Relaxed structures from a DFT study of an adlayer of OH on Si-terminated MnP-type RhSi(011) (axes b < a < c)

They can include metastable forms and reference structures, such as a clean host or a free molecule. Learned potentials proposed many of the starting structures, and made any amorphous part.

A slab (H12O12Rh48Si48), relaxed in rev-vdW-DF2 with the first 48 atoms held:
120
Lattice="13.2151 0 0 -5.5688 11.9845 0 0 0 22.5" pbc="T T F"
Si 12.645 1.027 6
Si 5.431 1.414 6
Si 7.949 4.023 6
Si 0.735 4.41 6
Si 3.253 7.019 6
Si 9.255 7.406 6
Si -1.443 10.016 6
Si 4.559 10.403 6
Rh 10.353 0.718 6.726
Rh 1.421 2.201 6.726
Rh 5.657 3.714 6.726
Rh 9.94 5.197 6.726
Rh 0.961 6.71 6.726
Rh 5.244 8.194 6.726
Rh -3.735 9.707 6.726
Rh 0.548 11.19 6.726
Rh 3.475 0.243 6.992
Rh 7.711 1.756 6.992
Rh -1.221 3.239 6.992
Rh 3.015 4.752 6.992
Rh 7.298 6.235 6.992
Rh -1.681 7.748 6.992
Rh 2.602 9.231 6.992
Rh 6.838 10.744 6.992
Si 3.701 2.543 7.718
Si 9.702 2.93 7.718
Si -0.995 5.539 7.718
Si 5.006 5.926 7.718
Si 7.524 8.535 7.718
Si 0.31 8.922 7.718
Si 2.828 11.531 7.718
Si -4.386 11.918 7.718
Si 0.161 2.173 8.795
Si 6.162 2.559 8.795
Si 8.68 5.169 8.795
Si 1.466 5.556 8.795
Si 3.984 8.165 8.795
Si -3.23 8.552 8.795
Si -0.712 11.161 8.795
Si 5.289 11.548 8.795
Rh 6.848 0.35 9.521
Rh 11.084 1.863 9.521
Rh 2.152 3.346 9.521
Rh 6.388 4.859 9.521
Rh -2.544 6.343 9.521
Rh 1.692 7.856 9.521
Rh 5.975 9.339 9.521
Rh -3.004 10.852 9.521
Rh 4.222 1.38 9.725
Rh 8.429 2.925 9.731
Rh -0.462 4.379 9.715
Rh 8.065 7.373 9.696
Rh 3.36 10.372 9.708
Rh 7.563 11.924 9.736
Rh 3.753 5.95 9.847
Rh -0.93 8.964 9.786
Si 8.235 9.715 10.438
Si 9.111 0.723 10.467
Si 1.934 1.1 10.529
Si 4.444 3.699 10.503
Si 10.458 4.064 10.469
Si -0.275 6.703 10.451
Si 5.802 7.08 10.467
Si 1.086 10.095 10.498
Si 5.596 0.454 11.634
Si 4.731 9.378 11.641
Si 11.674 0.744 11.72
Si 0.908 3.354 11.669
Si 6.946 3.733 11.686
Si 9.45 6.353 11.695
Si 2.221 6.748 11.701
Si -2.455 9.774 11.676
Rh 3.225 0.155 12.249
Rh 7.712 1.451 12.246
Rh -1.423 3.145 12.194
Rh 2.96 4.502 12.232
Rh 7.09 6.16 12.185
Rh -1.688 7.508 12.173
Rh 2.362 9.156 12.207
Rh 6.808 10.419 12.22
Rh 8.854 8.563 12.328
Rh 9.189 4.096 12.426
Rh 0.286 5.576 12.404
Rh 4.43 7.122 12.387
Rh -0.274 10.139 12.425
Rh 4.164 11.562 12.368
Rh 0.641 1.105 12.458
Rh 5.035 2.675 12.462
Si -4.227 10.86 13.249
Si 9.917 1.909 13.287
Si 5.262 4.956 13.274
Si -1.988 5.274 13.277
Si 0.462 7.919 13.28
Si 6.763 8.223 13.571
Si 2.068 11.239 13.583
Si 2.904 1.64 14.162
O 2.598 3.355 14.161
O 5.173 8.068 14.286
O 0.468 11.177 14.323
H 1.679 3.529 14.444
H 5.032 0.979 14.683
O 4.525 1.821 14.671
O 10.054 1.833 14.942
O 5.283 5.049 14.941
O -2.084 5.458 14.939
O 0.544 7.993 14.95
O -4.099 10.645 14.908
H 5.18 7.398 15.008
H 8.293 7.504 15.113
O 7.617 8.205 15.059
H 0.474 10.535 15.07
H 3.627 10.476 15.058
O 2.903 11.13 15.065
H 8.603 9.859 15.219
H 9.579 1.07 15.335
H 4.851 4.298 15.392
H 10.792 4.675 15.412
H -0.05 7.368 15.408
H 1.724 0.29 15.539
O 1.993 1.237 15.472

A slab (H12O12Rh48Si48), relaxed in rev-vdW-DF2 with the first 48 atoms held:
120
Lattice="13.2151 0 0 -5.5688 11.9845 0 0 0 22.5" pbc="T T F"
Si 12.645 1.027 6
Si 5.431 1.414 6
Si 7.949 4.023 6
Si 0.735 4.41 6
Si 3.253 7.019 6
Si 9.255 7.406 6
Si -1.443 10.016 6
Si 4.559 10.403 6
Rh 10.353 0.718 6.726
Rh 1.421 2.201 6.726
Rh 5.657 3.714 6.726
Rh 9.94 5.197 6.726
Rh 0.961 6.71 6.726
Rh 5.244 8.194 6.726
Rh -3.735 9.707 6.726
Rh 0.548 11.19 6.726
Rh 3.475 0.243 6.992
Rh 7.711 1.756 6.992
Rh -1.221 3.239 6.992
Rh 3.015 4.752 6.992
Rh 7.298 6.235 6.992
Rh -1.681 7.748 6.992
Rh 2.602 9.231 6.992
Rh 6.838 10.744 6.992
Si 3.701 2.543 7.718
Si 9.702 2.93 7.718
Si -0.995 5.539 7.718
Si 5.006 5.926 7.718
Si 7.524 8.535 7.718
Si 0.31 8.922 7.718
Si 2.828 11.531 7.718
Si -4.386 11.918 7.718
Si 0.161 2.173 8.795
Si 6.162 2.559 8.795
Si 8.68 5.169 8.795
Si 1.466 5.556 8.795
Si 3.984 8.165 8.795
Si -3.23 8.552 8.795
Si -0.712 11.161 8.795
Si 5.289 11.548 8.795
Rh 6.848 0.35 9.521
Rh 11.084 1.863 9.521
Rh 2.152 3.346 9.521
Rh 6.388 4.859 9.521
Rh -2.544 6.343 9.521
Rh 1.692 7.856 9.521
Rh 5.975 9.339 9.521
Rh -3.004 10.852 9.521
Rh 4.238 1.389 9.729
Rh 8.429 2.921 9.714
Rh 8.06 7.375 9.703
Rh -0.963 8.913 9.713
Rh 3.35 10.368 9.726
Rh -0.449 4.416 9.776
Rh 3.752 5.934 9.81
Rh 7.568 11.934 9.787
Si 8.231 9.699 10.443
Si 9.106 0.708 10.476
Si 1.95 1.093 10.487
Si 4.439 3.706 10.491
Si 10.439 4.079 10.455
Si -0.282 6.727 10.503
Si 5.787 7.079 10.481
Si 1.067 10.064 10.463
Si 0.882 3.325 11.618
Si 2.206 6.684 11.621
Si 4.666 9.359 11.627
Si 5.632 0.431 11.662
Si 11.604 0.684 11.697
Si 6.928 3.776 11.685
Si 9.481 6.379 11.713
Si -2.421 9.742 11.688
Rh 3.228 0.044 12.168
Rh 7.731 1.539 12.202
Rh 11.732 3.08 12.165
Rh 7.08 6.171 12.203
Rh -1.621 7.515 12.249
Rh 2.33 9.041 12.221
Rh 6.766 10.373 12.22
Rh 2.925 4.394 12.27
Rh 0.571 1.073 12.396
Rh 5.048 2.678 12.445
Rh 9.179 4.116 12.411
Rh 0.282 5.449 12.419
Rh 4.39 7.066 12.392
Rh 8.86 8.579 12.361
Rh -0.186 10.151 12.385
Rh 4.09 11.529 12.436
Si -4.256 10.875 13.244
Si 9.867 1.916 13.288
Si 5.209 4.952 13.303
Si -2.017 5.255 13.305
Si 1.817 11.287 13.272
Si 0.415 8.101 13.607
Si 6.764 8.19 13.604
O 3.666 1.465 13.95
Si 2.666 2.915 14.094
O 1.167 2.09 14.309
O 0.815 6.521 14.274
O 5.151 8.023 14.282
H 1.772 6.362 14.418
H 4.654 8.866 14.353
H 4.081 1.118 14.764
O 10.042 1.957 14.95
O -4.085 10.973 14.909
O 1.646 11.395 14.926
H 1.186 1.418 15.024
O 5.25 4.955 14.992
O -2.187 5.346 14.96
H 8.425 7.687 15.064
O 7.547 8.112 15.108
O 0.186 8.909 15.084
H 1.16 10.615 15.284
H 9.479 1.325 15.435
H 10.757 4.503 15.371
H 5.612 5.772 15.383
H -4.566 10.268 15.386
O 3 3.431 15.621
H 3.778 4.035 15.662
H -0.198 8.362 15.794

A slab (H16O16Rh48Si48), relaxed in rev-vdW-DF2 with the first 48 atoms held:
128
Lattice="13.2151 0 0 -5.5688 11.9845 0 0 0 22.5" pbc="T T F"
Si 12.645 1.027 6
Si 5.431 1.414 6
Si 7.949 4.023 6
Si 0.735 4.41 6
Si 3.253 7.019 6
Si 9.255 7.406 6
Si -1.443 10.016 6
Si 4.559 10.403 6
Rh 10.353 0.718 6.726
Rh 1.421 2.201 6.726
Rh 5.657 3.714 6.726
Rh 9.94 5.197 6.726
Rh 0.961 6.71 6.726
Rh 5.244 8.194 6.726
Rh -3.735 9.707 6.726
Rh 0.548 11.19 6.726
Rh 3.475 0.243 6.992
Rh 7.711 1.756 6.992
Rh -1.221 3.239 6.992
Rh 3.015 4.752 6.992
Rh 7.298 6.235 6.992
Rh -1.681 7.748 6.992
Rh 2.602 9.231 6.992
Rh 6.838 10.744 6.992
Si 3.701 2.543 7.718
Si 9.702 2.93 7.718
Si -0.995 5.539 7.718
Si 5.006 5.926 7.718
Si 7.524 8.535 7.718
Si 0.31 8.922 7.718
Si 2.828 11.531 7.718
Si -4.386 11.918 7.718
Si 0.161 2.173 8.795
Si 6.162 2.559 8.795
Si 8.68 5.169 8.795
Si 1.466 5.556 8.795
Si 3.984 8.165 8.795
Si -3.23 8.552 8.795
Si -0.712 11.161 8.795
Si 5.289 11.548 8.795
Rh 6.848 0.35 9.521
Rh 11.084 1.863 9.521
Rh 2.152 3.346 9.521
Rh 6.388 4.859 9.521
Rh -2.544 6.343 9.521
Rh 1.692 7.856 9.521
Rh 5.975 9.339 9.521
Rh -3.004 10.852 9.521
Rh 3.364 10.368 9.647
Rh 4.246 1.403 9.675
Rh -0.478 4.363 9.731
Rh 3.737 5.897 9.733
Rh 8.045 7.38 9.747
Rh -0.956 8.888 9.728
Rh 7.536 11.856 9.723
Rh 8.403 2.893 9.763
Si 9.069 0.702 10.44
Si 1.954 1.086 10.409
Si 1.098 10.108 10.407
Si 4.438 3.693 10.492
Si 10.441 4.083 10.472
Si -0.263 6.681 10.482
Si 5.731 7.146 10.481
Si 8.219 9.697 10.507
Si 11.693 0.608 11.589
Si 0.882 3.32 11.63
Si 9.394 6.335 11.633
Si 2.3 6.676 11.65
Si -2.336 9.694 11.584
Si 6.939 3.597 11.672
Rh 7.364 1.19 12.143
Rh 2.445 9.001 12.114
Rh 11.719 2.902 12.17
Rh 2.97 4.412 12.216
Rh 7.12 6.063 12.15
Rh -1.771 7.4 12.225
Rh 6.559 10.286 12.179
Rh -2.271 11.974 12.182
Rh 0.744 1.055 12.338
Rh 9.268 4.139 12.436
Rh 0.335 5.648 12.425
Rh 8.88 8.643 12.45
Rh -0.057 10.085 12.377
Rh 4.102 11.57 12.376
Rh 4.94 2.512 12.453
Rh 4.541 7.108 12.45
Si 2.617 2.191 13.24
Si 4.525 9.352 13.212
Si 5.345 0.327 13.278
Si 6.757 8.161 13.328
Si 1.978 11.045 13.357
Si -2.183 5.317 13.511
Si 0.64 7.85 13.542
Si 10.2 1.537 13.578
Si -3.66 10.645 13.676
O 5.576 5.603 13.962
O -1.069 4.095 14.073
Si 4.267 4.52 14.176
H 8.148 2.288 14.3
O 9.081 2.598 14.302
O -0.914 8.142 14.335
O -4.83 11.64 14.436
H 11.904 0.635 14.749
H 5.879 6.187 14.71
O 5.173 3.251 14.824
H -2.035 9.557 14.808
O 11.166 1.258 14.915
O 2.4 2.129 14.92
H -1.304 3.617 14.899
O 1.571 7.567 14.924
O 4.393 9.332 14.916
H 1.177 0.297 15.042
O 5.231 0.327 14.986
O -2.556 5.937 15.037
H -1.21 7.433 14.958
O 6.668 7.834 14.982
H 2.39 8.1 14.977
O -2.72 10.243 15.003
O 2.131 10.975 15.029
H 9.804 6.403 15.087
H 4.742 2.491 15.265
H 2.676 5.725 15.257
H 3.817 10.037 15.289
H -1.121 11.786 15.268
H 2.301 2.991 15.373
H 5.99 8.4 15.425
O 3.344 5.033 15.461
H 1.366 11.38 15.494

A slab (H16O16Rh48Si48), relaxed in rev-vdW-DF2 with the first 48 atoms held:
128
Lattice="13.2151 0 0 -5.5688 11.9845 0 0 0 22.5" pbc="T T F"
Si 12.645 1.027 6
Si 5.431 1.414 6
Si 7.949 4.023 6
Si 0.735 4.41 6
Si 3.253 7.019 6
Si 9.255 7.406 6
Si -1.443 10.016 6
Si 4.559 10.403 6
Rh 10.353 0.718 6.726
Rh 1.421 2.201 6.726
Rh 5.657 3.714 6.726
Rh 9.94 5.197 6.726
Rh 0.961 6.71 6.726
Rh 5.244 8.194 6.726
Rh -3.735 9.707 6.726
Rh 0.548 11.19 6.726
Rh 3.475 0.243 6.992
Rh 7.711 1.756 6.992
Rh -1.221 3.239 6.992
Rh 3.015 4.752 6.992
Rh 7.298 6.235 6.992
Rh -1.681 7.748 6.992
Rh 2.602 9.231 6.992
Rh 6.838 10.744 6.992
Si 3.701 2.543 7.718
Si 9.702 2.93 7.718
Si -0.995 5.539 7.718
Si 5.006 5.926 7.718
Si 7.524 8.535 7.718
Si 0.31 8.922 7.718
Si 2.828 11.531 7.718
Si -4.386 11.918 7.718
Si 0.161 2.173 8.795
Si 6.162 2.559 8.795
Si 8.68 5.169 8.795
Si 1.466 5.556 8.795
Si 3.984 8.165 8.795
Si -3.23 8.552 8.795
Si -0.712 11.161 8.795
Si 5.289 11.548 8.795
Rh 6.848 0.35 9.521
Rh 11.084 1.863 9.521
Rh 2.152 3.346 9.521
Rh 6.388 4.859 9.521
Rh -2.544 6.343 9.521
Rh 1.692 7.856 9.521
Rh 5.975 9.339 9.521
Rh -3.004 10.852 9.521
Rh 4.251 1.422 9.741
Rh 8.431 2.912 9.744
Rh -0.469 4.38 9.727
Rh 8.041 7.37 9.728
Rh 7.553 11.886 9.748
Rh 3.735 5.906 9.779
Rh -0.958 8.915 9.755
Rh 3.367 10.4 9.775
Si 1.953 1.079 10.438
Si 9.132 0.739 10.467
Si 10.454 4.084 10.534
Si -0.255 6.705 10.516
Si 5.786 7.061 10.481
Si 8.238 9.687 10.495
Si 1.056 10.077 10.492
Si 4.405 3.737 10.573
Si 5.631 0.357 11.63
Si 11.65 0.735 11.63
Si 6.983 3.674 11.567
Si 9.435 6.417 11.612
Si 2.266 6.723 11.608
Si 4.707 9.345 11.604
Si 0.91 3.439 11.659
Si -2.423 9.752 11.685
Rh -1.377 2.979 12.122
Rh 7.18 5.989 12.129
Rh 3.289 0.124 12.163
Rh 7.64 1.49 12.151
Rh -1.806 7.476 12.225
Rh 2.357 9.083 12.222
Rh 6.785 10.524 12.216
Rh 2.89 4.473 12.35
Rh 0.715 1.127 12.381
Rh 4.627 7.201 12.424
Rh 4.115 11.51 12.351
Rh 5.027 2.55 12.481
Rh 0.322 5.731 12.494
Rh 8.766 8.597 12.457
Rh -0.126 10.21 12.47
Rh 9.303 4.133 12.581
Si 2.746 2.148 13.3
Si -4.152 10.934 13.251
Si 0.911 7.736 13.635
Si 6.583 8.06 13.569
Si -2.413 5.697 13.715
Si 10.476 2.409 13.847
Si 1.791 10.78 13.814
O 7.465 0.493 14.144
O 7.197 4.763 14.12
O -0.548 8.505 14.134
O 10.017 0.783 14.192
O 6.243 9.648 14.281
Si 5.829 3.732 14.36
O 2.575 4.996 14.388
O -0.963 5.143 14.432
H 5.287 9.846 14.371
H 9.067 0.732 14.515
H 6.884 1.07 14.74
H 7.185 5.574 14.713
H -1.014 4.243 14.819
H 2.149 4.242 14.844
O -4.148 11.045 14.928
O 2.487 2.248 14.959
H 3.96 4.839 15.006
O 9.951 6.331 15.008
H 2.078 6.473 14.992
O 6.948 7.259 15.028
H -0.937 8.308 15.009
O 1.631 7.376 15.087
H 2.048 1.445 15.305
O 4.907 4.648 15.342
H -4.844 10.498 15.34
O 6.408 2.494 15.392
O 10.776 2.951 15.419
O 1.981 10.287 15.39
H 2.046 9.314 15.514
H 10 5.797 15.821
H 6.464 7.555 15.819
H 10.828 2.252 16.094
H 5.871 2.454 16.203

A slab (H16O16Rh48Si48), relaxed in rev-vdW-DF2 with the first 48 atoms held:
128
Lattice="13.2151 0 0 -5.5688 11.9845 0 0 0 22.5" pbc="T T F"
Si 12.645 1.027 6
Si 5.431 1.414 6
Si 7.949 4.023 6
Si 0.735 4.41 6
Si 3.253 7.019 6
Si 9.255 7.406 6
Si -1.443 10.016 6
Si 4.559 10.403 6
Rh 10.353 0.718 6.726
Rh 1.421 2.201 6.726
Rh 5.657 3.714 6.726
Rh 9.94 5.197 6.726
Rh 0.961 6.71 6.726
Rh 5.244 8.194 6.726
Rh -3.735 9.707 6.726
Rh 0.548 11.19 6.726
Rh 3.475 0.243 6.992
Rh 7.711 1.756 6.992
Rh -1.221 3.239 6.992
Rh 3.015 4.752 6.992
Rh 7.298 6.235 6.992
Rh -1.681 7.748 6.992
Rh 2.602 9.231 6.992
Rh 6.838 10.744 6.992
Si 3.701 2.543 7.718
Si 9.702 2.93 7.718
Si -0.995 5.539 7.718
Si 5.006 5.926 7.718
Si 7.524 8.535 7.718
Si 0.31 8.922 7.718
Si 2.828 11.531 7.718
Si -4.386 11.918 7.718
Si 0.161 2.173 8.795
Si 6.162 2.559 8.795
Si 8.68 5.169 8.795
Si 1.466 5.556 8.795
Si 3.984 8.165 8.795
Si -3.23 8.552 8.795
Si -0.712 11.161 8.795
Si 5.289 11.548 8.795
Rh 6.848 0.35 9.521
Rh 11.084 1.863 9.521
Rh 2.152 3.346 9.521
Rh 6.388 4.859 9.521
Rh -2.544 6.343 9.521
Rh 1.692 7.856 9.521
Rh 5.975 9.339 9.521
Rh -3.004 10.852 9.521
Rh 3.377 10.367 9.636
Rh 4.274 1.411 9.705
Rh -0.477 4.375 9.677
Rh 8.076 7.393 9.702
Rh 8.412 2.92 9.773
Rh 3.728 5.905 9.793
Rh -0.965 8.905 9.75
Rh 7.54 11.888 9.768
Si 1.997 1.11 10.35
Si 5.807 7.098 10.333
Si 9.071 0.713 10.405
Si -0.273 6.676 10.422
Si 1.119 10.094 10.364
Si 4.372 3.714 10.51
Si 10.483 4.084 10.478
Si 8.222 9.72 10.532
Si 11.682 0.686 11.622
Si 6.873 3.668 11.624
Si 9.413 6.334 11.609
Si -2.416 9.717 11.641
Si 2.412 6.627 11.746
Rh 3.248 0.045 12.115
Rh 7.09 6.112 12.102
Rh 2.441 9.053 12.138
Rh 7.373 1.224 12.154
Rh -1.712 7.524 12.179
Rh 0.706 1.373 12.275
Rh 11.655 3.037 12.327
Rh 2.669 4.193 12.265
Rh 4.68 7.509 12.274
Rh -0.119 10.208 12.293
Rh 6.613 10.316 12.284
Rh 4.922 2.574 12.443
Rh 9.155 4.192 12.388
Rh 0.368 5.769 12.425
Rh 8.886 8.482 12.353
Rh 4.119 11.621 12.37
Si 5.324 0.406 13.217
Si 0.522 8.054 13.184
Si 0.565 3.537 13.301
Si 1.955 11.049 13.323
Si 2.71 1.999 13.361
Si 6.81 8.191 13.369
Si 4.514 9.548 13.387
Si 10.054 1.607 13.573
Si -5.199 11.495 13.748
O 5.085 5.933 13.797
O 8.517 2.342 13.9
Si 10.857 4.674 13.883
Si 3.958 4.681 14.106
O -1.976 6.327 14.087
H -3.392 10.17 14.069
O 5.117 3.534 14.635
H 5.539 6.349 14.576
O -3.923 10.807 14.591
H 8.187 2.381 14.82
H -1.363 6.6 14.805
O 5.316 0.457 14.927
O 0.429 7.937 14.854
O 2.82 1.893 15.044
O 0.637 3.721 15.001
O 6.645 7.828 15.001
O 1.999 10.959 15.01
O 12.828 0.136 15.138
O 4.471 9.508 15.065
H 11.418 0.948 15.246
O 10.568 1.478 15.155
H 4.72 2.862 15.226
H 4.412 0.531 15.301
H 0.85 8.668 15.345
H -0.246 3.792 15.43
H 3.718 10.009 15.446
H 1.239 11.445 15.409
H 2.079 2.354 15.494
O 10.997 4.185 15.469
H 2.211 5.007 15.461
O 3.177 5.16 15.48
H 6.01 8.425 15.463
H 10.832 3.209 15.574
H 7.687 11.787 15.948

A slab (H18O18Rh48Si48), relaxed in rev-vdW-DF2 with the first 48 atoms held:
132
Lattice="13.2151 0 0 -5.5688 11.9845 0 0 0 22.5" pbc="T T F"
Si 12.645 1.027 6
Si 5.431 1.414 6
Si 7.949 4.023 6
Si 0.735 4.41 6
Si 3.253 7.019 6
Si 9.255 7.406 6
Si -1.443 10.016 6
Si 4.559 10.403 6
Rh 10.353 0.718 6.726
Rh 1.421 2.201 6.726
Rh 5.657 3.714 6.726
Rh 9.94 5.197 6.726
Rh 0.961 6.71 6.726
Rh 5.244 8.194 6.726
Rh -3.735 9.707 6.726
Rh 0.548 11.19 6.726
Rh 3.475 0.243 6.992
Rh 7.711 1.756 6.992
Rh -1.221 3.239 6.992
Rh 3.015 4.752 6.992
Rh 7.298 6.235 6.992
Rh -1.681 7.748 6.992
Rh 2.602 9.231 6.992
Rh 6.838 10.744 6.992
Si 3.701 2.543 7.718
Si 9.702 2.93 7.718
Si -0.995 5.539 7.718
Si 5.006 5.926 7.718
Si 7.524 8.535 7.718
Si 0.31 8.922 7.718
Si 2.828 11.531 7.718
Si -4.386 11.918 7.718
Si 0.161 2.173 8.795
Si 6.162 2.559 8.795
Si 8.68 5.169 8.795
Si 1.466 5.556 8.795
Si 3.984 8.165 8.795
Si -3.23 8.552 8.795
Si -0.712 11.161 8.795
Si 5.289 11.548 8.795
Rh 6.848 0.35 9.521
Rh 11.084 1.863 9.521
Rh 2.152 3.346 9.521
Rh 6.388 4.859 9.521
Rh -2.544 6.343 9.521
Rh 1.692 7.856 9.521
Rh 5.975 9.339 9.521
Rh -3.004 10.852 9.521
Rh 8.427 2.924 9.735
Rh 8.031 7.364 9.727
Rh -0.957 8.91 9.747
Rh 7.547 11.874 9.737
Rh 4.244 1.422 9.764
Rh -0.479 4.369 9.761
Rh 3.728 5.899 9.759
Rh 3.354 10.387 9.798
Si 1.928 1.073 10.425
Si 9.092 0.754 10.471
Si 4.411 3.741 10.536
Si 10.465 4.087 10.525
Si -0.266 6.703 10.493
Si 5.736 7.064 10.538
Si 8.244 9.68 10.479
Si 1.059 10.051 10.586
Si 4.741 9.303 11.539
Si 5.602 0.318 11.571
Si 11.632 0.721 11.598
Si 6.987 3.723 11.615
Si 9.439 6.348 11.611
Si 2.267 6.689 11.612
Si 0.817 3.398 11.665
Si -2.341 9.716 11.709
Rh 3.264 0.071 12.135
Rh 7.571 1.437 12.219
Rh 11.732 2.92 12.219
Rh 7.142 6.015 12.199
Rh -1.774 7.452 12.213
Rh 6.781 10.501 12.198
Rh 2.821 4.397 12.288
Rh 2.414 8.9 12.3
Rh 4.153 11.527 12.297
Rh 0.685 1.073 12.377
Rh 4.951 2.48 12.392
Rh 8.82 8.572 12.416
Rh 9.333 4.198 12.506
Rh 0.294 5.716 12.466
Rh 4.734 7.243 12.6
Rh -0.072 10.203 12.613
Si 2.669 2.098 13.247
Si -4.149 10.877 13.245
Si 6.766 8.143 13.639
Si -2.366 5.669 13.736
Si 0.589 7.783 13.689
Si 1.119 11.864 13.896
Si 10.41 2.198 14.051
O 10.18 0.499 14.188
O 8.728 2.55 14.233
O 5.547 3.486 14.225
Si 6.297 5.045 14.18
O 3.309 9.144 14.213
O 6.107 9.657 14.213
O 2.709 4.924 14.317
H 5.11 9.594 14.282
O -0.951 5.05 14.455
H -1.343 8.698 14.507
H 4.04 5.454 14.587
O 4.959 5.969 14.582
O -0.386 8.907 14.568
H 9.338 0.234 14.683
H 4.778 0.74 14.742
H 2.722 10.435 14.679
H 5.915 2.775 14.798
H 8.366 3.305 14.78
H 1.917 6.326 14.792
H 2.888 8.46 14.789
O 2.616 2.224 14.926
H 2.567 4.125 14.869
H -1.056 4.175 14.899
O -4.075 10.981 14.916
O 2.34 11.378 14.906
O 5.725 0.728 14.984
O 1.484 7.217 14.976
O 9.93 6.08 15.099
O 7.304 7.598 15.139
H 2.062 1.539 15.347
O 7.434 4.732 15.368
H 8.142 5.421 15.409
H -4.634 10.335 15.387
O 11.136 2.7 15.478
H -2.741 6.167 15.903
H 6.818 7.989 15.888
H 10.809 2.352 16.325

A slab (H18O18Rh48Si48), relaxed in rev-vdW-DF2 with the first 48 atoms held:
132
Lattice="13.2151 0 0 -5.5688 11.9845 0 0 0 22.5" pbc="T T F"
Si 12.645 1.027 6
Si 5.431 1.414 6
Si 7.949 4.023 6
Si 0.735 4.41 6
Si 3.253 7.019 6
Si 9.255 7.406 6
Si -1.443 10.016 6
Si 4.559 10.403 6
Rh 10.353 0.718 6.726
Rh 1.421 2.201 6.726
Rh 5.657 3.714 6.726
Rh 9.94 5.197 6.726
Rh 0.961 6.71 6.726
Rh 5.244 8.194 6.726
Rh -3.735 9.707 6.726
Rh 0.548 11.19 6.726
Rh 3.475 0.243 6.992
Rh 7.711 1.756 6.992
Rh -1.221 3.239 6.992
Rh 3.015 4.752 6.992
Rh 7.298 6.235 6.992
Rh -1.681 7.748 6.992
Rh 2.602 9.231 6.992
Rh 6.838 10.744 6.992
Si 3.701 2.543 7.718
Si 9.702 2.93 7.718
Si -0.995 5.539 7.718
Si 5.006 5.926 7.718
Si 7.524 8.535 7.718
Si 0.31 8.922 7.718
Si 2.828 11.531 7.718
Si -4.386 11.918 7.718
Si 0.161 2.173 8.795
Si 6.162 2.559 8.795
Si 8.68 5.169 8.795
Si 1.466 5.556 8.795
Si 3.984 8.165 8.795
Si -3.23 8.552 8.795
Si -0.712 11.161 8.795
Si 5.289 11.548 8.795
Rh 6.848 0.35 9.521
Rh 11.084 1.863 9.521
Rh 2.152 3.346 9.521
Rh 6.388 4.859 9.521
Rh -2.544 6.343 9.521
Rh 1.692 7.856 9.521
Rh 5.975 9.339 9.521
Rh -3.004 10.852 9.521
Rh 8.434 2.932 9.742
Rh 8.021 7.357 9.737
Rh -0.96 8.913 9.731
Rh 7.55 11.881 9.733
Rh 4.245 1.419 9.762
Rh -0.482 4.365 9.756
Rh 3.735 5.9 9.752
Rh 3.354 10.387 9.817
Si 1.933 1.066 10.43
Si -0.287 6.711 10.44
Si 9.094 0.756 10.477
Si 4.424 3.735 10.524
Si 10.469 4.083 10.542
Si 8.245 9.688 10.451
Si 5.709 7.07 10.613
Si 1.064 10.042 10.588
Si 5.625 0.331 11.574
Si 11.649 0.729 11.601
Si 6.993 3.747 11.616
Si 9.432 6.343 11.602
Si 2.263 6.64 11.576
Si 4.761 9.354 11.558
Si 0.828 3.36 11.651
Si -2.32 9.726 11.706
Rh 3.289 0.074 12.139
Rh 7.605 1.452 12.232
Rh 11.742 2.925 12.238
Rh 7.131 6.034 12.237
Rh -1.694 7.468 12.219
Rh 6.82 10.518 12.194
Rh 2.833 4.388 12.26
Rh 0.291 5.615 12.342
Rh 2.395 8.8 12.296
Rh 4.172 11.545 12.319
Rh 0.708 1.069 12.394
Rh 4.96 2.482 12.392
Rh 8.864 8.575 12.36
Rh 9.357 4.227 12.536
Rh -0.058 10.187 12.605
Rh 4.789 7.381 12.767
Si 2.691 2.09 13.266
Si -4.108 10.87 13.253
Si 0.326 7.824 13.626
Si -2.344 5.698 13.744
Si 6.879 8.226 13.693
Si 1.238 11.795 13.831
Si 10.477 2.178 14.104
O 8.758 2.509 14.1
O 10.271 0.471 14.223
O 5.52 3.476 14.236
Si 6.292 5.025 14.195
O 3.333 8.794 14.192
O 2.699 4.971 14.289
O 6.248 9.746 14.259
H 5.271 9.718 14.365
H 4.046 5.496 14.595
O 4.979 5.976 14.614
H 1.686 6.19 14.639
H 2.774 10.275 14.631
H 4.917 0.65 14.714
O -1.104 5.024 14.718
O -0.41 9.001 14.651
H 9.494 0.189 14.782
H 5.9 2.776 14.814
H 8.36 3.118 14.774
H 2.572 4.169 14.843
H 2.871 8.172 14.792
O 2.634 2.276 14.936
O 1.055 6.954 14.883
O -4.065 10.907 14.914
O 2.405 11.188 14.863
O 5.863 0.633 14.963
H -0.404 5.656 15.013
O 9.828 6.208 15.037
H 8.467 7.303 15.033
O 7.682 7.9 15.116
H 2.054 1.636 15.39
O 7.399 4.682 15.4
H 8.191 5.266 15.419
H 0.137 9.289 15.409
H -4.59 10.209 15.356
H 11.558 3.443 15.549
O 10.978 2.65 15.597
H -2.895 6.306 15.875
